Relaxed structures: Fm-3m AgCl(100) on P21/c NdS2(100)

2 cells of AgCl(100) on 1 of NdS2(100), with [011] along [010]; the film is strained by +3.7% and +3.3% in the plane and −3.1% along its normal. The learned potential PET-MAD placed the film on the substrate, for up to three pairs of terminations. DFT then relaxed up to 6 Å on each side of the interface, with the rest of the substrate held and the rest of the film rigid, and the same atoms of each slab alone.

The interface (16 Ag, 16 Cl, 12 Nd and 24 S atoms), relaxed in r2SCAN+rVV10:
68
Lattice="4.0351 0 0 0 8.0378 0 0 0 57.6" pbc="T T F"
S 1.075 1.015 6.99
S 0.944 5.035 6.993
Nd 3.2 2.971 7.825
Nd 2.854 6.991 7.824
S 3.411 0.851 10.109
S 1.396 3.16 10.065
S 2.641 4.869 10.108
S 0.62 7.18 10.067
Nd 1.167 1.036 12.376
Nd 0.85 5.054 12.376
S 3.071 3.005 13.117
S 2.981 7.024 13.117
S 1.054 1.003 15.271
S 0.964 5.022 15.271
Nd 3.185 2.973 16.012
Nd 2.868 6.992 16.012
S 1.391 3.153 18.223
S 0.626 7.172 18.223
S 3.409 0.858 18.264
S 2.644 4.877 18.264
Nd 1.167 1.038 20.475
Nd 0.85 5.057 20.475
S 3.071 3.008 21.215
S 2.981 7.027 21.215
S 1.054 1.006 23.37
S 0.964 5.025 23.37
Nd 3.185 2.976 24.11
Nd 2.868 6.995 24.11
S 1.383 3.149 26.327
S 0.638 7.166 26.327
S 3.418 0.862 26.373
S 2.64 4.881 26.372
Nd 1.151 1.033 28.598
Nd 0.877 5.051 28.6
S 3.075 3.003 29.283
S 2.989 7.022 29.283
Cl 1.014 0.988 31.689
Cl 1.02 5.007 31.69
Ag 3.03 2.996 31.785
Ag 3.038 7.016 31.785
Ag 1.039 0.995 34.365
Cl 3.053 3.004 34.395
Ag 1.038 5.014 34.366
Cl 3.056 7.023 34.395
Cl 1.039 0.992 37.043
Ag 3.056 3.001 37.043
Cl 1.039 5.011 37.043
Ag 3.056 7.02 37.043
Ag 1.039 0.992 39.709
Cl 3.056 3.001 39.709
Ag 1.039 5.011 39.709
Cl 3.056 7.02 39.709
Cl 1.039 0.992 42.375
Ag 3.056 3.001 42.375
Cl 1.039 5.011 42.375
Ag 3.056 7.02 42.375
Ag 1.039 0.992 45.041
Cl 3.056 3.001 45.041
Ag 1.039 5.011 45.041
Cl 3.056 7.02 45.041
Cl 1.051 1.009 47.671
Cl 1.051 5.028 47.671
Ag 3.071 3.015 47.79
Ag 3.071 7.034 47.79
Ag 1.056 1.016 50.307
Ag 1.056 5.035 50.307
Cl 3.067 3.029 50.492
Cl 3.067 7.048 50.492

The strained slab of Fm-3m AgCl(100) alone (16 Ag and 16 Cl atoms), relaxed in r2SCAN+rVV10:
32
Lattice="4.0351 0 0 0 8.0378 0 0 0 32" pbc="T T F"
Cl 1.867 0.867 6.542
Cl 0.316 4.887 6.539
Ag 3.917 2.395 7.037
Ag 2.299 6.412 7.038
Ag 1.201 0.985 9.281
Ag 0.98 5.003 9.281
Cl 2.822 3.118 9.404
Cl 3.395 7.136 9.406
Cl 1.09 1.061 12.041
Ag 3.108 3.071 12.041
Cl 1.09 5.08 12.041
Ag 3.108 7.09 12.041
Ag 1.09 1.061 14.707
Cl 3.108 3.071 14.707
Ag 1.09 5.08 14.707
Cl 3.108 7.09 14.707
Cl 1.09 1.061 17.373
Ag 3.108 3.071 17.373
Cl 1.09 5.08 17.373
Ag 3.108 7.09 17.373
Ag 1.09 1.061 20.039
Cl 3.108 3.071 20.039
Ag 1.09 5.08 20.039
Cl 3.108 7.09 20.039
Cl 1.102 1.078 22.669
Cl 1.102 5.097 22.669
Ag 3.123 3.085 22.788
Ag 3.123 7.104 22.788
Ag 1.108 1.086 25.305
Ag 1.108 5.104 25.305
Cl 3.119 3.098 25.49
Cl 3.119 7.117 25.49
